Relaxed structures: Pm-3m FeNi3(111) on P3121 GaPO4(0001)

2 cells of FeNi3(111) on 2 of GaPO4(0001), with [10-1] along [1-210]; the film is strained by −2.3% and −2.3% in the plane and +2.5% along its normal. The learned potential PET-MAD placed the film on the substrate, for up to three pairs of terminations. DFT then relaxed up to 6 Å on each side of the interface, with the rest of the substrate held and the rest of the film rigid, and the same atoms of each slab alone.

The interface (12 Fe, 12 Ga, 36 Ni, 48 O and 12 P atoms), relaxed in r2SCAN+rVV10:
120
Lattice="2.4212 4.1936 0 -7.2635 4.1936 0 0 0 48" pbc="T T F"
O -1.464 2.099 7.352
O -3.895 6.525 7.605
O 0.728 1.826 8.634
Ga -5.223 7.281 8.62
P -0.837 1.949 8.651
O -1.665 5.71 8.72
P -3.115 5.874 8.811
O -3.901 4.631 9.276
O 1.206 4.619 9.292
O -1.217 2.87 9.836
O -3.678 7.025 9.913
Ga -0.253 4.249 10.53
Ga -5.021 4.179 10.621
O -6.046 5.518 11.304
O -1.23 5.543 11.304
O 0.737 3.635 12.008
O -4.097 3.656 12.102
P -3.514 2.301 12.491
P 1.329 2.301 12.491
O -2.047 2.497 12.884
O -4.468 6.691 12.884
O 0.598 1.702 13.697
O -1.823 5.895 13.697
Ga -1.096 1.898 14.33
Ga -3.517 6.092 14.33
O -4.194 4.527 14.963
O 0.649 4.527 14.963
O -1.139 3.021 15.776
O -3.56 7.215 15.776
P -5.078 4.194 16.169
P -0.236 4.194 16.169
O -5.982 5.366 16.561
O -1.139 5.366 16.561
O -4.194 3.86 17.374
O 0.649 3.86 17.374
Ga -3.517 2.295 18.007
Ga 1.325 2.295 18.007
O -1.823 2.492 18.64
O -4.244 6.685 18.64
O 0.374 1.696 19.453
O -2.047 5.89 19.453
P -1.093 1.893 19.846
P -3.514 6.086 19.846
O -4.077 4.718 20.238
O 0.765 4.718 20.238
O -1.246 2.825 21.051
O -3.667 7.018 21.051
Ga -5.071 4.194 21.684
Ga -0.229 4.194 21.684
O -6.089 5.562 22.317
O -1.246 5.562 22.317
O -4.077 3.67 23.13
O 0.765 3.67 23.13
P -3.535 2.297 23.532
P -5.91 6.499 23.522
O -2.059 2.484 23.936
O -4.447 6.715 23.917
O 0.633 1.679 24.729
O -1.859 5.91 24.736
Ga -1.081 1.753 25.273
Ga -3.52 6.231 25.432
O 0.857 4.269 25.801
O -4.227 4.691 26.062
O -1.063 2.923 26.782
O -3.532 7.341 26.864
P 0.017 4.06 27.075
P -4.962 4.231 27.334
O -0.758 5.353 27.341
O 0.9 3.665 28.223
O -5.662 5.269 28.17
O -3.867 3.59 28.252
Ga -2.32 2.453 28.439
Fe 0.702 3.527 30.132
Ni -5.385 5.568 30.162
Fe -4.131 3.507 30.286
Ni -0.536 1.431 30.411
Ni -2.917 5.604 30.428
Ni -4.148 7.673 30.407
Ni -1.679 3.506 30.458
Ni -0.494 5.601 30.508
Ni 0.751 2.136 32.316
Ni -5.31 4.228 32.342
Fe -4.119 6.307 32.347
Fe -1.676 2.113 32.444
Ni -2.903 4.205 32.426
Ni -0.464 4.2 32.443
Ni 1.933 4.221 32.38
Ni -1.696 6.325 32.429
Fe -6.526 4.923 34.403
Ni -4.113 4.923 34.437
Fe -1.686 4.917 34.445
Ni -5.316 7.014 34.423
Ni -2.903 7.023 34.436
Ni -2.899 2.821 34.458
Ni -0.463 2.815 34.455
Ni 0.741 4.911 34.462
Ni -0.482 1.428 36.485
Fe -4.114 3.525 36.485
Ni -1.693 3.525 36.485
Fe 0.728 3.524 36.485
Ni -5.325 5.621 36.485
Ni -2.903 5.621 36.485
Ni -0.482 5.621 36.485
Ni -4.114 7.718 36.485
Fe -1.693 2.127 38.559
Ni 0.728 2.127 38.559
Ni -5.325 4.223 38.559
Ni -2.903 4.223 38.559
Ni -0.482 4.223 38.559
Ni 1.939 4.223 38.559
Fe -4.114 6.32 38.559
Ni -1.693 6.32 38.559
Ni -2.903 2.826 40.634
Ni -0.482 2.826 40.634
Fe -6.535 4.922 40.634
Ni -4.114 4.922 40.634
Fe -1.693 4.922 40.634
Ni 0.728 4.922 40.634
Ni -5.325 7.019 40.634
Ni -2.903 7.019 40.634

The strained slab of Pm-3m FeNi3(111) alone (12 Fe and 36 Ni atoms), relaxed in r2SCAN+rVV10:
48
Lattice="2.4212 4.1936 0 -7.2635 4.1936 0 0 0 24" pbc="T T F"
Ni -0.464 1.443 6.906
Fe -4.09 3.537 6.874
Ni -1.669 3.529 6.906
Fe 0.752 3.537 6.874
Ni -5.294 5.638 6.906
Ni -2.885 5.637 6.906
Ni -0.451 5.638 6.906
Ni -4.09 7.722 6.906
Fe -1.663 2.136 8.893
Ni 0.757 2.139 8.933
Ni -5.294 4.232 8.932
Ni -2.877 4.231 8.933
Ni -0.451 4.232 8.932
Ni 1.966 4.231 8.933
Fe -4.085 6.329 8.893
Ni -1.664 6.332 8.933
Ni -2.872 2.833 10.981
Ni -0.453 2.833 10.98
Fe -6.505 4.931 10.981
Ni -4.084 4.933 10.98
Fe -1.663 4.931 10.981
Ni 0.759 4.933 10.98
Ni -5.293 7.027 10.981
Ni -2.874 7.027 10.98
Ni -0.456 1.439 13.037
Fe -4.088 3.536 13.037
Ni -1.666 3.536 13.037
Fe 0.755 3.536 13.037
Ni -5.298 5.632 13.037
Ni -2.877 5.632 13.037
Ni -0.456 5.632 13.037
Ni -4.088 7.729 13.037
Fe -1.666 2.138 15.112
Ni 0.755 2.138 15.112
Ni -5.298 4.234 15.112
Ni -2.877 4.234 15.112
Ni -0.456 4.234 15.112
Ni 1.965 4.234 15.112
Fe -4.088 6.331 15.112
Ni -1.666 6.331 15.112
Ni -2.877 2.837 17.186
Ni -0.456 2.837 17.186
Fe -6.509 4.934 17.186
Ni -4.088 4.934 17.186
Fe -1.666 4.934 17.186
Ni 0.755 4.934 17.186
Ni -5.298 7.03 17.186
Ni -2.877 7.03 17.186
